Relaxed structures from a DFT study of AlEt3 adsorbed on amorphous InGaZnO4 with 6.9 OH per nm²

They can include metastable forms and reference structures, such as a clean host or a free molecule. Learned potentials proposed many of the starting structures, and made any amorphous part.

A slab (Ga12H14In12O55Zn12), relaxed in r2SCAN+rVV10 with the first 49 atoms held:
105
Lattice="10.829 0 0 0.3179 10.7511 0 0 0 29" pbc="T T F"
H 6.159 1.301 5.038
H 9.985 6.903 5
O 6.706 1.677 5.732
H 1.831 8.44 5.737
O 10.09 6.826 5.95
H 6.772 5.285 6.134
O 8.868 9.608 6.05
O 2.513 8.651 6.381
H 3.297 10.146 6.561
Zn 3.717 7.121 6.902
Zn 6.086 3.032 7.03
O 6.423 4.947 6.963
O 2.601 5.678 7.016
In 7.698 0.346 7.124
Zn 0.766 6.134 7.088
Ga 9.493 8.29 7.071
O 3.888 10.652 7.162
O 5.386 7.717 7.442
O 4.489 2.702 8.114
O 0.259 7.92 8.051
O 1.716 3.176 8.243
Zn 1.709 9.127 8.236
Ga 4.83 9.322 8.173
O 7.258 2.042 8.269
In 2.622 1.39 8.402
H 9.552 5.044 8.396
O 10.501 5.272 8.447
O 8.415 7.617 8.45
O 6.345 10.305 8.376
In 3.377 4.463 8.578
In 6.727 6.307 8.645
O 9.246 10.389 8.787
O 0.994 0.127 8.881
O 3.435 8.629 9.243
In 5.629 1.426 9.6
O 8.09 4.944 9.619
O 4.987 5.459 9.582
Ga 10.218 0.599 9.681
O 9.913 2.411 9.734
Zn 8.079 2.971 9.749
In 10.23 7.105 9.838
In 7.68 9.351 9.783
In 0.573 3.853 9.89
O 3.678 0.929 10.12
O 2.184 5.177 10.183
Zn 4.381 7.154 10.381
O 6.287 7.765 10.385
O 6.467 2.804 10.964
Zn 2.419 8.977 10.968
O 6.798 0.205 10.921
O 1.507 2.338 11.134
O 0.592 8.377 11.079
O 10.409 5.492 11.164
Zn 5.73 4.585 11.257
O 8.785 8.293 11.419
O 10.007 0.33 11.507
Ga 8.698 4.955 11.511
Ga 2.852 1.202 11.874
O 3.382 7.372 11.958
Ga 7.116 7.566 12.117
Ga 10.213 9.357 12.104
O 8.816 3.206 12.21
In 2.429 5.415 12.225
O 7.146 5.726 12.175
In 10.68 2.181 12.448
O 2.908 10.121 12.406
In 6.588 1.315 12.586
O 4.319 4.614 12.643
O 6.037 8.954 12.664
O 4.424 1.618 12.874
H 0.909 7.342 12.925
Zn 4.171 8.789 13.077
O 1.543 1.377 13.503
O 1.13 4.126 13.455
O 1.325 6.758 13.584
Ga 4.712 3.217 13.731
O 9.309 5.189 13.789
O 10.551 9.684 13.868
O 6.566 2.974 13.981
Ga 8.364 3.524 14.096
Zn 1.736 10.377 14.223
O 7.261 0.128 14.266
O 7.614 7.725 14.278
Ga 6.677 9.316 14.343
Ga 0.228 5.482 14.447
O 9.669 2.225 14.525
Zn 9.121 0.376 14.809
H 2.114 8.05 14.847
Ga 8.501 6.363 15.001
O 4.941 9.038 14.998
In 1.456 2.699 15.092
O 3.604 3.284 15.258
O 1.924 8.838 15.379
Zn 10.786 8.582 15.56
H 3.598 4.156 15.668
O 7.805 4.771 15.742
O 10.162 6.79 15.665
H 4.466 9.519 15.683
O 0.907 4.547 16.01
H 6.885 4.675 16.003
O 1.399 0.947 16.164
O 9.971 10.145 16.448
H 0.599 0.729 16.659
H 0.396 4.697 16.811
H 9.35 10.037 17.171
